Relaxed crystal structures

K2AuCrF6 (I4/mmm), relaxed in r2SCAN+U:
{"group": "I4/mmm", "cell": {"a": 6.421, "c": 8.012}, "sites": [["Cr", "2a", 0, 0, 0], ["Au", "2b", 0, 0, 0.5], ["K", "4d", 0, 0.5, 0.25], ["F", "4e", 0, 0, 0.241], ["F", "8h", 0.2088, 0.2088, 0]]}

KTl3CrF5 (R-3m), relaxed in r2SCAN+U:
{"group": "R-3m", "cell": {"a": 8.935, "c": 8.828}, "sites": [["K", "3a", 0, 0, 0], ["Cr", "3b", 0, 0, 0.5], ["Tl", "9e", 0.5, 0, 0], ["F", "9d", 0.5, 0, 0.5], ["F", "6c", 0, 0, 0.2875]]}

K2LiCrF6 (P4/mmm), relaxed in r2SCAN+U:
{"group": "P4/mmm", "cell": {"a": 3.892, "c": 8.766}, "sites": [["Cr", "1a", 0, 0, 0], ["Li", "1b", 0, 0, 0.5], ["K", "2h", 0.5, 0.5, 0.3029], ["F", "2f", 0, 0.5, 0], ["F", "2e", 0, 0.5, 0.5], ["F", "2g", 0, 0, 0.2131]]}

K2AuCrF6 (P-3m1), relaxed in r2SCAN+U:
{"group": "P-3m1", "cell": {"a": 5.753, "c": 6.208}, "sites": [["Cr", "1a", 0, 0, 0], ["Au", "1b", 0, 0, 0.5], ["K", "2d", "1/3", "2/3", 0.8408], ["F", "6i", 0.1544, 0.8456, 0.1816]]}

KTl3CrF5 (R32), relaxed in r2SCAN+U:
{"group": "R32", "cell": {"a": 9.548, "c": 9.004}, "sites": [["K", "3a", 0, 0, 0], ["Cr", "3b", 0, 0, 0.5], ["Tl", "9d", 0.5138, 0, 0], ["F", "9e", 0.6034, 0, 0.5], ["F", "6c", 0, 0, 0.2874]]}

KAu2CrF6 (P-31m), relaxed in r2SCAN+U:
{"group": "P-31m", "cell": {"a": 6.009, "c": 6.633}, "sites": [["Cr", "1a", 0, 0, 0], ["K", "1b", 0, 0, 0.5], ["Au", "2c", "1/3", "2/3", 0], ["F", "6k", 0.2581, 0, 0.1686]]}
